Relaxed structures from a DFT study of an ordered monolayer of the amine C6H7N (R-NH2 → RNH2*, R = phenyl) on bare TiN(100)

They can include metastable forms, forms that only their symmetry keeps from distorting, and reference structures, such as a clean host or a free molecule. Many lattices were held, and may come from another functional. Learned potentials proposed many of the starting structures, and made any amorphous part.

A slab (12 C, 14 H, 22 N and 20 Ti atoms), relaxed in rev-vdW-DF2 with the first 20 atoms held:
68
Lattice="0 10.77 0 -4.1423 -0.8285 0 0 0 30" pbc="T T F"
Ti -2.071 -0.414 1
N 0 0 1
N -2.485 1.657 1
Ti -0.414 2.071 1
Ti -2.9 3.728 1
N -0.828 4.142 1
N -3.314 5.799 1
Ti -1.243 6.213 1
Ti -3.728 7.87 1
N -1.657 8.285 1
N -2.071 -0.414 3.112
Ti 0 0 3.112
Ti -2.485 1.657 3.112
N -0.414 2.071 3.112
N -2.9 3.728 3.112
Ti -0.828 4.142 3.112
Ti -3.314 5.799 3.112
N -1.243 6.214 3.112
N -3.728 7.87 3.112
Ti -1.657 8.285 3.112
Ti -2.072 -0.398 5.236
N -2.484 1.661 5.236
Ti -0.412 2.068 5.238
Ti -2.898 3.728 5.24
N -0.827 4.143 5.234
N -3.316 5.796 5.24
Ti -1.245 6.215 5.24
Ti -3.727 7.855 5.239
N -1.659 8.287 5.243
N -4.139 9.939 5.239
Ti -0.825 4.141 7.216
Ti -1.66 8.287 7.236
Ti -4.139 9.939 7.236
Ti -2.467 1.659 7.303
Ti -3.331 5.801 7.308
N -0.408 2.074 7.384
N -2.897 3.727 7.373
N -1.246 6.212 7.394
N -3.731 7.879 7.412
N -2.069 10.347 7.397
N -2.671 1.7 9.634
H -3.322 0.9 9.667
H -2.585 4.713 9.664
N -3.051 5.625 9.656
H -2.315 6.341 9.713
H -1.04 10.43 9.736
H -3.234 2.538 9.801
H -0.141 8.658 10.234
C -0.834 0.393 10.526
C -1.634 1.541 10.588
C -3.995 5.769 10.705
C -0.409 7.859 10.928
H -3.965 3.707 11.363
H -3.375 9.228 11.439
C -3.99 -0.648 11.495
C -0.221 5.535 11.536
C -1.407 2.479 11.599
H -2.03 3.373 11.661
C -1.221 8.081 12.041
H -1.563 9.093 12.255
C -3.792 0.266 12.53
C -0.428 2.251 12.573
C -1.079 5.752 12.619
C -1.563 7.03 12.894
H -3.017 0.092 13.28
H -1.357 4.918 13.268
H -0.274 2.98 13.372
H -2.214 7.202 13.754

A slab (12 C, 14 H, 22 N and 20 Ti atoms), relaxed in rev-vdW-DF2 with the first 20 atoms held:
68
Lattice="5.7992 3.3138 0 -3.3138 5.7992 0 0 0 30" pbc="T T F"
N 0 0 1
Ti -0.414 2.071 1
N 1.657 2.485 1
Ti 3.728 2.9 1
N -0.828 4.142 1
Ti 1.243 4.556 1
N 3.314 4.971 1
Ti -1.243 6.213 1
N 0.828 6.628 1
Ti 2.9 7.042 1
Ti 0 0 3.112
N -0.414 2.071 3.112
Ti 1.657 2.485 3.112
N 3.728 2.9 3.112
Ti -0.828 4.142 3.112
N 1.243 4.557 3.112
Ti 3.314 4.971 3.112
N -1.243 6.213 3.112
Ti 0.828 6.628 3.112
N 2.9 7.042 3.112
N 0 0.002 5.239
Ti -0.416 2.066 5.237
N 1.662 2.484 5.236
Ti 3.75 2.9 5.23
N -0.826 4.139 5.239
Ti 1.23 4.554 5.231
N 3.309 4.972 5.25
Ti -1.261 6.198 5.234
N 0.829 6.626 5.244
Ti 2.914 7.058 5.241
Ti 1.669 2.473 7.217
Ti 3.313 4.964 7.239
Ti 0.831 6.627 7.229
Ti -0.013 0.023 7.316
Ti -0.84 4.146 7.285
N -0.414 2.076 7.394
N 3.72 2.895 7.389
N 1.255 4.553 7.401
N -1.231 6.222 7.397
N 2.894 7.029 7.407
H 0.584 3.979 9.308
H 2.641 7.9 9.494
N -3.13 5.604 9.658
H 3.344 2.816 9.834
H -0.568 2.859 9.823
N -0.322 3.853 9.787
H -2.146 5.842 9.824
H 1.144 5.954 10.52
C 3.782 3.256 10.735
C 5.163 3.504 10.761
C -0.364 4.495 11.043
C 0.47 5.594 11.306
H 1.936 3.311 11.847
H 3.902 6.512 11.84
C -0.06 0.771 11.899
H 1.016 0.967 11.921
C 3.006 3.531 11.861
C -1.225 4.035 12.049
C 0.489 6.175 12.574
H 1.158 7.016 12.769
C 3.587 4.068 13.014
C 4.954 4.352 13.023
C -1.195 4.614 13.316
C -0.332 5.68 13.591
H -0.377 1.475 13.909
H 2.969 4.274 13.891
H -1.861 4.231 14.094
H -0.307 6.13 14.586

A slab (12 C, 14 H, 22 N and 20 Ti atoms), relaxed in rev-vdW-DF2 with the first 20 atoms held:
68
Lattice="0 10.77 0 -4.1423 -0.8285 0 0 0 30" pbc="T T F"
Ti -2.071 -0.414 1
N 0 0 1
N -2.485 1.657 1
Ti -0.414 2.071 1
Ti -2.9 3.728 1
N -0.828 4.142 1
N -3.314 5.799 1
Ti -1.243 6.213 1
Ti -3.728 7.87 1
N -1.657 8.285 1
N -2.071 -0.414 3.112
Ti 0 0 3.112
Ti -2.485 1.657 3.112
N -0.414 2.071 3.112
N -2.9 3.728 3.112
Ti -0.828 4.142 3.112
Ti -3.314 5.799 3.112
N -1.243 6.214 3.112
N -3.728 7.87 3.112
Ti -1.657 8.285 3.112
N -2.487 1.656 5.24
Ti -0.414 2.051 5.233
Ti -2.902 3.74 5.229
N -0.828 4.139 5.231
N -3.316 5.803 5.242
Ti -1.246 6.215 5.239
Ti -3.728 7.874 5.248
N -1.656 8.286 5.241
N -4.139 9.937 5.236
Ti -2.069 10.355 5.238
Ti -2.49 1.653 7.232
Ti -0.833 4.131 7.214
Ti -1.657 8.286 7.23
Ti -4.131 -0.815 7.306
Ti -3.307 5.809 7.293
N -2.068 -0.412 7.396
N -0.42 2.08 7.387
N -2.901 3.714 7.394
N -1.245 6.21 7.398
N -3.727 7.868 7.401
H -3.306 4.388 9.481
H -0.49 6.246 9.544
N -0.083 10.637 9.649
H -1.11 -0.089 9.674
N -3.624 5.335 9.728
H -3.944 8.831 9.779
H -0.581 2.456 9.944
C -3.639 -0.105 10.622
C -4.003 1.247 10.675
C -3.224 5.762 11.006
H -1.637 4.311 11.154
H -0.622 8.09 11.174
H -2.451 9.107 11.521
C -2.712 10.168 11.547
C -3.472 2.067 11.671
H -3.764 3.117 11.721
C -2.154 5.129 11.66
C -3.905 6.794 11.664
C -2.178 0.229 12.535
C -2.564 1.568 12.607
C -1.798 5.5 12.954
C -3.542 7.162 12.96
H -1.459 -0.174 13.253
H -2.147 2.225 13.374
H -0.963 4.995 13.449
H -4.098 7.955 13.467
C -2.493 6.516 13.616
H -2.213 6.805 14.631

A slab (6 C, 7 H, 13 N and 12 Ti atoms), relaxed in rev-vdW-DF2 with the first 12 atoms held:
38
Lattice="-3.3138 5.7992 0 -4.1423 -0.8285 0 0 0 30" pbc="T T F"
Ti -2.071 -0.414 1
N 0 0 1
Ti -4.557 1.243 1
N -2.485 1.657 1
N -4.971 3.314 1
Ti -2.9 3.728 1
N -2.071 -0.414 3.112
Ti 0 0 3.112
N -4.557 1.243 3.112
Ti -2.485 1.657 3.112
Ti -4.971 3.314 3.112
N -2.9 3.728 3.112
Ti -2.071 -0.414 5.241
N 0 0 5.238
Ti -4.553 1.219 5.239
N -2.488 1.662 5.246
N -4.972 3.308 5.245
Ti -2.907 3.751 5.238
Ti -2.494 1.659 7.237
Ti -4.978 3.308 7.236
Ti -4.127 -0.825 7.311
N -2.071 -0.414 7.397
N -4.564 1.253 7.409
N -2.902 3.716 7.407
N -3.514 5.754 9.639
H -0.959 0.639 9.716
H -3.937 4.823 9.709
C -6.684 5.123 10.646
H -3.693 1.457 10.741
H -6.158 3.031 10.751
C -3.139 0.609 11.158
C -5.975 4.03 11.163
C -2.253 0.783 12.226
C -5.09 4.216 12.23
H -2.091 1.785 12.634
H -4.554 3.357 12.643
C -1.58 -0.311 12.775
H -0.882 -0.169 13.603

A slab (6 C, 7 H, 13 N and 12 Ti atoms), relaxed in rev-vdW-DF2 with the first 12 atoms held:
38
Lattice="-3.3138 5.7992 0 -4.1423 -0.8285 0 0 0 30" pbc="T T F"
Ti -2.071 -0.414 1
N 0 0 1
Ti -4.557 1.243 1
N -2.485 1.657 1
N -4.971 3.314 1
Ti -2.9 3.728 1
N -2.071 -0.414 3.112
Ti 0 0 3.112
N -4.557 1.243 3.112
Ti -2.485 1.657 3.112
Ti -4.971 3.314 3.112
N -2.9 3.728 3.112
N -4.141 -0.828 5.237
Ti -4.552 1.22 5.238
N -2.487 1.662 5.243
N -4.971 3.308 5.247
Ti -2.906 3.752 5.241
Ti -5.384 5.384 5.239
Ti -2.489 1.659 7.23
Ti -4.974 3.31 7.241
Ti -7.443 4.966 7.311
N -4.561 1.254 7.406
N -2.9 3.716 7.404
N -5.384 5.384 7.402
N -0.191 0.122 9.647
H -4.566 0.289 9.731
H -4.381 5.385 9.669
H -2.647 3.442 9.989
C -6.732 4.665 10.646
C -6.372 3.311 10.722
H -3.148 0.837 11.494
C -2.874 -0.223 11.561
C -5.52 2.878 11.74
H -5.265 1.816 11.81
C -5.324 5.135 12.567
C -4.997 3.781 12.67
H -1.594 0.055 13.277
H -4.321 3.439 13.455

A slab (6 C, 7 H, 13 N and 12 Ti atoms), relaxed in rev-vdW-DF2 with the first 12 atoms held:
38
Lattice="-3.3138 5.7992 0 -4.1423 -0.8285 0 0 0 30" pbc="T T F"
Ti -2.071 -0.414 1
N 0 0 1
Ti -4.557 1.243 1
N -2.485 1.657 1
N -4.971 3.314 1
Ti -2.9 3.728 1
N -2.071 -0.414 3.112
Ti 0 0 3.112
N -4.557 1.243 3.112
Ti -2.485 1.657 3.112
Ti -4.971 3.314 3.112
N -2.9 3.728 3.112
N 0 0 5.241
Ti -4.554 1.222 5.242
N -2.487 1.66 5.244
N -4.97 3.309 5.242
Ti -2.906 3.751 5.24
Ti -5.384 5.382 5.243
Ti -2.492 1.651 7.233
Ti -4.973 3.31 7.239
Ti -4.132 -0.823 7.318
N -2.07 -0.413 7.4
N -4.563 1.253 7.412
N -2.905 3.715 7.386
H -6.119 2.748 9.541
H -4.168 5.051 9.679
N -3.432 5.772 9.683
H -0.562 0.86 9.94
C -5.82 3.399 10.371
C -6.522 4.597 10.575
H -4.239 2.115 11.054
C -4.8 3.03 11.253
C -2.862 -0.386 11.658
H -3.423 0.532 11.846
C -4.47 3.832 12.347
C -5.161 5.03 12.542
H -3.657 3.546 13.019
H -1.596 -0.123 13.386

A slab (12 C, 14 H, 30 N and 28 Ti atoms), relaxed in rev-vdW-DF2 with the first 28 atoms held:
84
Lattice="-5.7992 7.4561 0 -5.7992 -3.3138 0 0 0 30" pbc="T T F"
Ti -6.214 -1.243 1
N -4.142 -0.829 1
Ti -2.071 -0.414 1
N 0 0 1
N -6.628 0.828 1
Ti -4.557 1.243 1
N -2.485 1.657 1
N -9.113 2.485 1
Ti -7.042 2.9 1
N -4.971 3.314 1
Ti -2.9 3.728 1
Ti -9.527 4.556 1
N -7.456 4.971 1
Ti -5.385 5.385 1
N -6.214 -1.243 3.112
Ti -4.142 -0.829 3.112
N -2.071 -0.414 3.112
Ti 0 0 3.112
Ti -6.628 0.828 3.112
N -4.557 1.243 3.112
Ti -2.485 1.657 3.112
Ti -9.113 2.485 3.112
N -7.042 2.9 3.112
Ti -4.971 3.314 3.112
N -2.9 3.728 3.112
N -9.527 4.557 3.112
Ti -7.456 4.971 3.112
N -5.385 5.385 3.112
N -5.795 -3.311 5.245
Ti -6.218 -1.232 5.23
N -4.144 -0.83 5.243
Ti -2.069 -0.426 5.224
Ti -8.677 0.422 5.233
N -6.627 0.833 5.235
Ti -4.574 1.239 5.232
N -2.49 1.654 5.244
N -9.12 2.484 5.248
Ti -7.043 2.901 5.24
N -4.965 3.315 5.246
Ti -9.51 4.558 5.234
N -7.457 4.968 5.231
Ti -5.405 5.38 5.233
Ti -4.141 -0.832 7.234
Ti -0.002 0.002 7.24
Ti -2.486 1.647 7.233
Ti -9.117 2.484 7.241
Ti -4.962 3.31 7.232
Ti -6.634 0.842 7.303
Ti -7.462 4.981 7.3
N -6.213 -1.253 7.404
N -2.076 -0.406 7.37
N -4.543 1.243 7.4
N -7.042 2.901 7.397
N -2.906 3.723 7.404
N -9.539 4.553 7.407
N -5.375 5.386 7.407
N -6.46 0.668 9.643
N -7.39 4.956 9.624
H -6.78 -0.307 9.651
H -5.438 0.692 9.725
H -6.415 4.665 9.737
H -8.001 4.178 9.891
H -3.275 4.079 10.046
H -5.681 6.933 10.152
C -7.688 6.147 10.324
C -0.898 -0.336 10.519
H -3.952 -1.848 10.641
C -7.115 1.491 10.587
C -8.516 1.444 10.699
C -3.19 -1.076 10.789
C -1.208 0.847 11.197
H -5.3 2.434 11.292
H -6.22 -1.73 11.38
C -6.389 2.381 11.393
C -3.488 0.107 11.472
C -9.166 2.253 11.635
C -2.501 1.077 11.677
H -4.455 5.515 11.727
H -4.492 0.257 11.879
H -2.729 1.994 12.225
C -7.051 3.188 12.323
C -8.44 3.125 12.453
H -6.473 3.872 12.95
H -8.955 3.757 13.179

A slab (12 C, 14 H, 30 N and 28 Ti atoms), relaxed in rev-vdW-DF2 with the first 28 atoms held:
84
Lattice="-5.7992 7.4561 0 -5.7992 -3.3138 0 0 0 30" pbc="T T F"
Ti -6.214 -1.243 1
N -4.142 -0.829 1
Ti -2.071 -0.414 1
N 0 0 1
N -6.628 0.828 1
Ti -4.557 1.243 1
N -2.485 1.657 1
N -9.113 2.485 1
Ti -7.042 2.9 1
N -4.971 3.314 1
Ti -2.9 3.728 1
Ti -9.527 4.556 1
N -7.456 4.971 1
Ti -5.385 5.385 1
N -6.214 -1.243 3.112
Ti -4.142 -0.829 3.112
N -2.071 -0.414 3.112
Ti 0 0 3.112
Ti -6.628 0.828 3.112
N -4.557 1.243 3.112
Ti -2.485 1.657 3.112
Ti -9.113 2.485 3.112
N -7.042 2.9 3.112
Ti -4.971 3.314 3.112
N -2.9 3.728 3.112
N -9.527 4.557 3.112
Ti -7.456 4.971 3.112
N -5.385 5.385 3.112
Ti -6.214 -1.26 5.222
N -4.139 -0.83 5.242
Ti -2.055 -0.423 5.247
Ti -8.695 0.413 5.221
N -6.628 0.827 5.241
Ti -4.558 1.237 5.222
N -2.487 1.651 5.245
N -9.117 2.486 5.241
Ti -7.043 2.912 5.23
N -4.97 3.316 5.241
N -11.595 4.143 5.238
Ti -9.53 4.558 5.247
N -7.461 4.971 5.247
Ti -5.401 5.399 5.242
Ti -4.147 -0.817 7.239
Ti -6.628 0.821 7.237
Ti -2.486 1.661 7.247
Ti -9.122 2.467 7.226
Ti -4.962 3.303 7.228
Ti -5.798 -3.302 7.309
N -6.215 -1.23 7.342
Ti -7.452 4.981 7.293
N -2.081 -0.408 7.416
N -4.557 1.245 7.398
N -7.039 2.883 7.399
N -2.9 3.727 7.396
N -9.526 4.553 7.405
N -5.377 5.374 7.413
H -7.253 3.516 9.36
N -5.849 -3.181 9.651
N -7.586 4.395 9.788
H -8.603 4.389 9.877
H -6.568 6.898 9.884
H -10.753 3.918 9.993
C -6.175 -1.897 10.148
H -4.146 -1.144 10.055
H -4.994 4.064 10.232
C -5.194 -0.905 10.276
H -2.479 0.955 10.287
C -1.718 1.735 10.392
C -5.555 0.392 10.654
H -4.787 1.166 10.734
C -7.87 -0.283 10.773
C -6.895 0.711 10.9
C -6.887 4.853 10.916
H -3.12 3.258 10.965
C -5.5 4.643 11.014
H -7.168 1.725 11.203
H -8.613 5.774 11.849
C -7.53 5.621 11.903
H -9.497 1.738 12.127
C -4.776 5.218 12.059
C -6.795 6.195 12.94
C -5.414 6.008 13.02
H -1.512 -0.66 13.691
H -10.639 3.146 13.831

A slab (12 C, 14 H, 30 N and 28 Ti atoms), relaxed in rev-vdW-DF2 with the first 28 atoms held:
84
Lattice="-5.7992 7.4561 0 -5.7992 -3.3138 0 0 0 30" pbc="T T F"
Ti -6.214 -1.243 1
N -4.142 -0.829 1
Ti -2.071 -0.414 1
N 0 0 1
N -6.628 0.828 1
Ti -4.557 1.243 1
N -2.485 1.657 1
N -9.113 2.485 1
Ti -7.042 2.9 1
N -4.971 3.314 1
Ti -2.9 3.728 1
Ti -9.527 4.556 1
N -7.456 4.971 1
Ti -5.385 5.385 1
N -6.214 -1.243 3.112
Ti -4.142 -0.829 3.112
N -2.071 -0.414 3.112
Ti 0 0 3.112
Ti -6.628 0.828 3.112
N -4.557 1.243 3.112
Ti -2.485 1.657 3.112
Ti -9.113 2.485 3.112
N -7.042 2.9 3.112
Ti -4.971 3.314 3.112
N -2.9 3.728 3.112
N -9.527 4.557 3.112
Ti -7.456 4.971 3.112
N -5.385 5.385 3.112
N -5.795 -3.311 5.247
Ti -6.216 -1.233 5.23
N -4.143 -0.829 5.237
Ti -2.067 -0.426 5.225
Ti -8.679 0.42 5.232
N -6.628 0.833 5.235
Ti -4.575 1.24 5.234
N -2.491 1.654 5.246
N -9.119 2.484 5.248
Ti -7.041 2.902 5.243
N -4.964 3.315 5.249
Ti -9.508 4.557 5.233
N -7.457 4.969 5.232
Ti -5.406 5.38 5.232
Ti -4.143 -0.835 7.22
Ti -0.002 0 7.249
Ti -2.482 1.647 7.237
Ti -9.117 2.484 7.239
Ti -4.961 3.312 7.24
Ti -6.642 0.845 7.302
Ti -7.451 4.98 7.303
N -6.212 -1.251 7.398
N -2.073 -0.405 7.371
N -4.543 1.241 7.4
N -7.042 2.901 7.403
N -2.907 3.725 7.414
N -9.538 4.555 7.399
N -5.375 5.385 7.404
H -5.354 0.594 9.529
N -6.374 0.655 9.63
N -7.587 5.015 9.628
H -8.564 4.731 9.743
H -6.761 -0.285 9.771
H -6.975 4.239 9.904
H -5.145 5.923 10.115
C -7.275 6.225 10.29
C -5.932 6.593 10.472
H -3.538 -0.653 10.582
H -8.83 0.961 10.602
C -6.766 1.588 10.613
C -2.49 -0.366 10.724
H -4.795 2.456 10.783
C -5.618 -2.977 11.115
C -8.097 1.637 11.054
C -5.827 2.486 11.148
H -10.368 4.736 11.289
C -2.166 0.839 11.354
C -6.629 -2.121 11.564
H -2.965 1.488 11.721
H -6.38 -1.199 12.095
C -8.462 2.534 12.062
C -6.202 3.378 12.158
H -9.497 2.559 12.41
C -7.519 3.401 12.624
H -5.459 4.058 12.581
H -7.81 4.093 13.416
